Relaxed surfaces of CsSb2F7 (C2/c)

Miller indices refer to the conventional cell with roughly a = 19.3 Å, b = 6.8 Å, c = 5.5 Å, beta = 90.8°. A slab's termination, or an adsorbate's site, needn't be the most stable one. Unless it was free, the lattice is the bulk crystal's, which may come from another functional.

A (11-1) slab (6 Cs, 42 F and 12 Sb atoms), relaxed in r2SCAN:
60
Lattice="8.816 0 0 -2.7313 9.877 0 0 0 29.1135" pbc="T T F"
F 6.208 4.963 8.31
F 0.377 5.748 8.554
Sb 2.04 6.648 9.042
F 2.688 4.766 9.095
Sb 6.659 6.684 9.165
F 0.549 8.121 9.538
F 8.047 0.126 9.777
F 4.817 6.6 9.847
F 2.768 0.834 10.055
Cs 4.928 3.127 10.341
Cs 0.566 3.087 10.376
F -1.51 5.484 10.572
F 2.405 9.552 10.835
F -2.084 7.991 10.923
F 1.828 6.4 10.952
Sb 0.539 9.438 11.426
Sb 5.112 9.452 11.618
F 7.148 1.424 11.885
F 0.735 0.459 12.058
F 2.806 4.116 12.392
F 3.655 1.219 12.465
F 5.752 4.913 12.801
F -0.684 3.974 13.073
Sb -1.38 5.834 13.246
Sb 3.216 5.8 13.394
F 5.831 7.29 13.834
F 1.37 5.668 14.036
F 1.919 8.881 13.98
F 5.312 9.788 14.362
Cs 1.506 2.206 14.557
Cs 5.914 2.206 14.557
F 3.786 4.501 14.752
F 7.178 5.408 15.133
F -1.089 8.621 15.078
F 3.267 6.999 15.28
Sb 5.881 8.49 15.719
Sb 1.661 8.455 15.868
F 3.697 0.438 16.041
F 3.345 9.376 16.312
F -0.643 3.193 16.648
F 0.207 0.296 16.722
F 2.278 3.953 17.056
F 4.681 2.988 17.228
Sb 3.985 4.837 17.496
Sb -0.258 4.851 17.688
F 2.366 6.298 18.19
F -1.547 7.889 18.162
F 6.692 4.737 18.278
F 1.792 8.805 18.542
Cs 2.447 1.325 18.738
Cs 6.901 1.285 18.773
F 0.245 3.578 19.059
F 3.782 4.286 19.337
F 4.28 7.689 19.267
F -0.268 6.168 19.576
Sb 2.438 7.605 19.948
F -2.407 9.523 20.019
Sb -1.759 7.641 20.071
F -0.095 8.541 20.56
F 2.889 9.326 20.803

A (010) slab (8 Cs, 56 F and 16 Sb atoms), relaxed in r2SCAN:
80
Lattice="5.5155 0 0 -0.1555 19.3063 0 0 0 29.8601" pbc="T T F"
F 4.111 2.628 8.276
F 4.007 16.678 8.276
F 4.137 0 8.609
F 0.871 7.944 8.974
F 1.731 11.362 8.974
F 2.92 6.288 9.254
F 5.198 13.018 9.254
Sb 3.085 1.65 9.574
Sb 5.033 17.657 9.574
Cs 0.09 4.893 9.736
Cs 2.513 14.413 9.736
Sb 2.551 8.112 9.929
Sb 0.051 11.194 9.929
F 2.888 3.456 10.414
F 5.23 15.851 10.414
F 4.627 1.443 10.726
F 3.491 17.863 10.726
F 1.301 9.653 10.969
F 1.767 7.144 11.438
F 0.835 12.163 11.438
F 4.498 7.151 11.588
F 3.62 12.155 11.588
F 4.059 9.653 12.066
F 1.857 1.487 12.229
F 0.745 17.82 12.229
F 0.041 3.432 12.56
F 2.562 15.874 12.56
Sb 5.319 8.097 13.099
Sb 2.799 11.21 13.099
Cs 2.822 4.824 13.218
Cs 5.296 14.482 13.218
Sb 0.223 1.583 13.3
Sb 2.379 17.724 13.3
F 0.058 6.232 13.744
F 2.544 13.074 13.744
F 3.631 8.032 14.092
F 4.486 11.275 14.092
F 1.379 0 14.365
F 1.185 2.573 14.705
F 1.417 16.733 14.705
F 3.943 2.573 15.156
F 4.175 16.733 15.156
F 4.137 0 15.495
F 0.874 8.032 15.768
F 1.729 11.275 15.768
F 2.816 6.232 16.117
F 5.302 13.074 16.117
Sb 2.981 1.583 16.56
Cs 0.064 4.824 16.642
Cs 2.538 14.482 16.642
Sb 5.137 17.724 16.56
Sb 2.561 8.097 16.761
Sb 0.041 11.21 16.761
F 2.798 3.432 17.3
F 5.32 15.874 17.3
F 4.615 1.487 17.631
F 3.503 17.82 17.631
F 1.301 9.653 17.794
F 1.74 7.151 18.272
F 0.862 12.155 18.272
F 4.525 7.144 18.423
F 3.593 12.163 18.423
F 4.059 9.653 18.891
F 1.869 1.443 19.134
F 0.733 17.863 19.134
F 0.13 3.456 19.446
F 2.472 15.851 19.446
Sb 5.309 8.112 19.931
Sb 2.809 11.194 19.931
Cs 2.847 4.893 20.125
Cs 5.271 14.413 20.125
Sb 0.327 1.65 20.286
Sb 2.276 17.657 20.286
F 0.162 6.288 20.607
F 2.44 13.018 20.607
F 3.629 7.944 20.886
F 4.489 11.362 20.886
F 1.379 0 21.252
F 1.353 2.628 21.584
F 1.249 16.678 21.584

A (101) slab (8 Cs, 56 F and 16 Sb atoms), relaxed in r2SCAN:
80
Lattice="6.8776 0 0 0 20.122 0 0 0 26.099" pbc="T T F"
F 4.246 3.238 8.364
F 6.07 13.299 8.364
Sb 5.028 0.261 8.485
Sb 5.289 10.322 8.485
F 6.774 4.366 8.692
F 6.404 8.676 8.726
F 3.543 14.427 8.692
F 3.912 18.737 8.726
Cs 1.811 6.696 9.134
Cs 1.627 16.757 9.134
F 6.35 1.703 9.206
F 3.868 9.184 9.185
F 3.966 11.764 9.206
F 6.449 19.245 9.185
F 4.661 5.672 9.571
F 5.656 15.733 9.571
Sb 5.33 3.837 9.852
Sb 4.986 13.898 9.852
F 4.24 0.703 10.209
F 6.076 10.764 10.209
Sb 1.551 0.864 10.997
F 2.7 4.091 10.95
Sb 1.888 10.925 10.997
F 0.739 14.152 10.95
F 1.298 9.036 11.292
F 2.141 19.097 11.292
F 0.21 5.239 11.41
F 3.229 15.3 11.41
Cs 5.293 7.758 11.726
Cs 5.023 17.819 11.726
F 0.606 2.701 11.769
F 2.833 12.762 11.769
F 6.875 0.191 12.005
F 3.441 10.252 12.005
F 2.329 6.401 12.216
F 1.11 16.462 12.216
Sb 1.665 4.554 12.543
Sb 1.774 14.615 12.543
F 2.535 1.234 12.641
F 0.904 11.295 12.641
F 4.343 4.984 13.458
F 5.973 15.045 13.458
Sb 5.213 1.664 13.556
Sb 5.104 11.725 13.556
F 5.768 9.878 13.883
F 4.548 19.939 13.883
F 0.002 6.027 14.094
F 3.436 16.088 14.094
F 6.272 3.517 14.33
F 4.045 13.578 14.33
Cs 1.855 8.521 14.373
Cs 1.584 18.582 14.373
F 6.667 0.979 14.689
F 3.649 11.04 14.689
F 4.737 7.243 14.807
F 5.579 17.304 14.807
F 4.178 2.127 15.149
Sb 5.327 5.354 15.102
F 6.139 12.188 15.149
Sb 4.989 15.415 15.102
F 2.637 5.514 15.89
F 0.801 15.575 15.89
Sb 1.547 2.381 16.247
Sb 1.892 12.442 16.247
F 2.217 0.545 16.528
F 1.222 10.606 16.528
F 0.527 4.515 16.893
F 0.429 7.095 16.914
F 2.912 14.576 16.893
F 3.01 17.156 16.914
Cs 5.25 9.583 16.965
Cs 5.066 19.644 16.965
F 0.104 1.851 17.407
F 2.965 7.603 17.373
F 3.335 11.912 17.407
F 0.474 17.664 17.373
Sb 1.85 5.957 17.614
Sb 1.589 16.018 17.614
F 2.632 2.98 17.735
F 0.807 13.041 17.735

A (31-1) slab (8 Cs, 56 F and 16 Sb atoms), relaxed in r2SCAN:
80
Lattice="8.816 0 0 0.7194 11.5785 0 0 0 30.5354" pbc="T T F"
F 4.352 7.063 8.315
F 1.57 0.245 8.673
F 5.74 4.799 8.683
F 7.621 7.267 8.852
F 4.624 0.907 9.19
F 1.059 5.969 9.191
F 7.68 11.384 9.287
Sb 4.162 5.684 9.651
Sb 8.054 5.661 9.83
Cs 1.117 9.279 9.801
Sb 6.314 1.575 9.902
Cs 5.535 9.384 9.933
Sb 2.071 1.515 10.09
F 0.226 1.249 10.717
F 5.781 6.351 10.654
F 3.368 7.255 10.704
F 4.809 2.8 10.944
F 3.425 11.446 10.936
F 8.457 6.822 11.338
F 6.102 0.68 11.614
F 0.753 4.242 11.771
F 7.812 9.565 12.127
F 2.19 2.033 12.221
F 4.225 4.892 12.396
F 6.683 3.614 12.604
F 4.275 9.163 12.786
F 1.9 10.147 12.826
Sb 4.846 3.216 13.164
Sb 0.561 3.147 13.381
Cs 2.101 6.971 13.44
Cs 6.414 7.046 13.587
Sb 3.578 10.847 13.585
Sb 8.217 10.755 13.672
F 2.268 3.83 14.072
F 8.697 4.804 14.233
F 6.371 10.4 14.229
F 8.772 9.049 14.475
F 1.264 0.412 14.644
F 5.242 4.406 14.717
F 3.307 9.781 15.201
F 6.228 1.798 15.335
F 4.293 7.172 15.818
F 8.271 11.167 15.891
F 0.764 2.529 16.061
F 3.164 1.178 16.306
F 0.839 6.774 16.302
F 7.267 7.749 16.464
Sb 1.319 0.823 16.863
Cs 3.121 4.532 16.948
Sb 5.957 0.731 16.951
Cs 7.434 4.608 17.096
Sb 8.975 8.431 17.154
Sb 4.69 8.363 17.371
F 7.636 1.431 17.709
F 5.26 2.416 17.749
F 2.853 7.965 17.932
F 5.311 6.686 18.14
F 7.346 9.545 18.315
F 1.723 2.014 18.408
F 8.782 7.336 18.764
F 3.433 10.898 18.921
F 1.079 4.756 19.197
F 6.111 0.133 19.599
F 4.726 8.778 19.592
F 6.167 4.323 19.832
F 9.309 10.329 19.818
F 3.754 5.227 19.881
Sb 7.464 10.063 20.445
Cs 4 2.195 20.602
Sb 3.222 10.003 20.634
Cs 8.419 2.3 20.735
Sb 1.481 5.918 20.705
Sb 5.373 5.894 20.885
F 1.855 0.195 21.249
F 8.476 5.609 21.344
F 4.911 10.672 21.346
F 1.914 4.311 21.683
F 3.796 6.779 21.853
F 7.965 11.333 21.862
F 5.183 4.515 22.22
